Relaxed structures: InAs/Al0.3125Ga0.6875As0.0625Sb0.9375 on InAs(110)

Each layer is strained to the substrate's lattice, and an alloy is one quasirandom cell.

A superlattice of the two layers (Al10As34Ga22In32Sb30), relaxed in r2SCAN:
128
Lattice="8.6069 0 0 0 12.172 0 0 0 34.4864" pbc="T T T"
As 2.172 4.495 1.038
As 6.436 4.495 1.033
In 4.304 6.074 0.991
As 2.174 10.501 1.02
As 6.434 10.503 1.022
In 0 5.991 1.095
In 0.001 12.013 1.064
In 4.303 12.055 1.1
As 0 1.399 3.2
As 4.304 1.405 3.242
In 2.157 2.931 3.181
In 6.451 2.932 3.177
As 4.304 7.492 3.212
In 2.154 9.009 3.199
In 6.453 9.01 3.2
As 0 7.494 3.251
As 2.148 4.44 5.347
As 6.459 4.439 5.346
As 2.149 10.542 5.348
As 6.458 10.542 5.348
In 0 5.967 5.392
In 4.304 5.958 5.36
In 0 12.073 5.374
In 4.304 12.06 5.393
As 0 1.408 7.534
As 4.304 1.408 7.54
In 2.152 2.929 7.508
In 6.455 2.929 7.507
As 0 7.493 7.537
As 4.304 7.488 7.514
In 2.152 9.016 7.5
In 6.455 9.016 7.499
As 2.153 4.453 9.659
As 6.455 4.452 9.66
In 0 5.974 9.692
In 4.304 5.978 9.683
As 2.153 10.533 9.658
As 6.455 10.533 9.657
In 0 12.056 9.689
In 4.304 12.056 9.691
As 0 1.403 11.849
As 4.303 1.405 11.844
In 2.152 2.928 11.805
In 6.455 2.928 11.808
As 0 7.493 11.848
In 2.153 9.013 11.809
In 6.454 9.013 11.807
As 4.304 7.488 11.85
As 2.152 4.453 13.952
As 6.455 4.454 13.956
In 0 5.972 14.007
In 4.303 5.975 14.023
As 2.152 10.533 13.959
As 6.455 10.535 13.956
In 0.001 12.056 14.014
In 4.303 12.054 14.001
As 4.303 1.427 16.149
In 2.146 2.95 16.105
In 6.46 2.949 16.11
In 2.148 9.029 16.119
In 6.458 9.029 16.112
As 0 1.416 16.177
As 4.304 7.504 16.192
As 8.605 7.501 16.165
Al 4.307 0.13 18.22
Ga 8.603 6.202 18.247
Ga 8.604 0.122 18.269
Sb 2.147 4.679 18.321
Sb 6.458 4.669 18.334
Ga 4.305 6.195 18.276
Sb 2.147 10.771 18.325
Sb 6.461 10.765 18.32
Sb 4.308 1.634 20.426
Sb 0 7.724 20.42
Sb 8.598 1.625 20.47
Al 2.156 3.178 20.502
Ga 6.447 3.173 20.506
Sb 4.304 7.724 20.46
Ga 2.154 9.247 20.468
Ga 6.454 9.248 20.468
Ga 4.305 0.103 22.583
Ga 8.604 0.06 22.627
Ga 8.605 6.21 22.59
Sb 2.173 10.724 22.648
Sb 6.433 10.721 22.649
Sb 2.171 4.727 22.657
Sb 6.44 4.718 22.652
Al 4.307 6.315 22.74
Sb 4.303 1.625 24.745
Sb 0.001 1.609 24.768
Al 2.147 3.16 24.79
Al 6.461 3.155 24.79
As 4.306 7.728 24.797
Sb 8.605 7.718 24.755
Ga 2.243 9.162 24.796
Ga 6.364 9.162 24.796
Ga 4.307 6.278 26.842
Al 4.306 0.109 26.921
Ga 8.604 0.073 26.911
Sb 2.168 4.711 26.941
Sb 6.441 4.702 26.947
Ga 8.605 6.207 26.914
Sb 2.161 10.727 26.939
Sb 6.446 10.724 26.937
Sb 4.306 1.639 29.087
Sb 8.597 1.623 29.078
Al 2.158 3.189 29.13
Ga 6.442 3.184 29.127
Sb 0.001 7.718 29.078
Sb 4.304 7.723 29.075
Ga 2.154 9.239 29.115
Ga 6.454 9.239 29.116
Ga 4.306 0.111 31.232
Ga 8.604 0.08 31.243
Ga 8.605 6.199 31.228
Sb 2.168 4.71 31.317
Sb 6.441 4.701 31.304
Al 4.306 6.3 31.335
Sb 2.17 10.736 31.291
Sb 6.437 10.732 31.294
Sb 0.001 1.615 33.381
Sb 4.303 1.623 33.386
As 4.305 7.734 33.366
Sb 8.606 7.718 33.372
Ga 2.242 9.161 33.443
Ga 6.365 9.161 33.447
Al 2.148 3.158 33.482
Al 6.459 3.155 33.476
